Relaxed crystal structures

Na3DyCl6 (P21/c), relaxed in PBE:
{"group": "P2_1/c", "cell": {"a": 6.944, "b": 7.321, "c": 12.369, "beta": 123.18}, "sites": [["Na", "2a", 0, 0, 0], ["Na", "4e", 0.209, 0.0701, 0.7304], ["Dy", "2d", 0.5, 0, 0.5], ["Cl", "4e", 0.1276, 0.1805, 0.4425], ["Cl", "4e", 0.2419, 0.7002, 0.4133], ["Cl", "4e", 0.4029, 0.0736, 0.2644]]}

Rb2NaLuCl6 (I4/m), relaxed in PBE:
{"group": "I4/m", "cell": {"a": 7.471, "c": 10.863}, "sites": [["Rb", "4d", 0, 0.5, 0.25], ["Na", "2b", 0, 0, 0.5], ["Lu", "2a", 0, 0, 0], ["Cl", "4e", 0, 0, 0.2395], ["Cl", "8h", 0.2927, 0.1875, 0]]}

NaLuCl4 (P2/c), relaxed in PBE:
{"group": "P2/c", "cell": {"a": 6.437, "b": 7.712, "c": 6.78, "beta": 93.3}, "sites": [["Na", "2f", 0.5, 0.644, 0.25], ["Lu", "2e", 0, 0.1516, 0.25], ["Cl", "4g", 0.2182, 0.1053, 0.9373], ["Cl", "4g", 0.2536, 0.3696, 0.4012]]}

NaSrLuCl6 (P-31c), relaxed in PBE:
{"group": "P-31c", "cell": {"a": 6.962, "c": 12.596}, "sites": [["Sr", "2b", 0, 0, 0], ["Na", "2c", "1/3", "2/3", 0.25], ["Lu", "2d", "2/3", "1/3", 0.25], ["Cl", "12i", 0.3601, 0.0238, 0.1321]]}

NaBaLuCl6 (P-31c), relaxed in PBE:
{"group": "P-31c", "cell": {"a": 7.053, "c": 13.194}, "sites": [["Ba", "2b", 0, 0, 0], ["Na", "2c", "1/3", "2/3", 0.25], ["Lu", "2d", "2/3", "1/3", 0.25], ["Cl", "12i", 0.3701, 0.0237, 0.1369]]}

NaAcCl4 (I41/a), relaxed in PBE:
{"group": "I4_1/a", "origin": 2, "cell": {"a": 7.082, "c": 14.114}, "sites": [["Na", "4a", 0, 0.25, 0.125], ["Ac", "4b", 0, 0.25, 0.625], ["Cl", "16f", 0.222, 0.4398, 0.4675]]}

NaBaLuCl6 (R3), relaxed in PBE:
{"group": "R3", "cell": {"a": 7.058, "c": 20.782}, "sites": [["Lu", "3a", 0, 0, 0], ["Ba", "3a", 0, 0, 0.506], ["Na", "3a", 0, 0, 0.3164], ["Cl", "9b", 0.0404, 0.3244, 0.0687], ["Cl", "9b", 1.0077, 0.7081, 0.9226]]}

NaSrLuCl6 (R3), relaxed in PBE:
{"group": "R3", "cell": {"a": 7.008, "c": 19.724}, "sites": [["Lu", "3a", 0, 0, 0], ["Sr", "3a", 0, 0, 0.5043], ["Na", "3a", 0, 0, 0.3109], ["Cl", "9b", 0.0459, 0.3295, 0.0719], ["Cl", "9b", -0.0091, 0.6962, 0.9191]]}
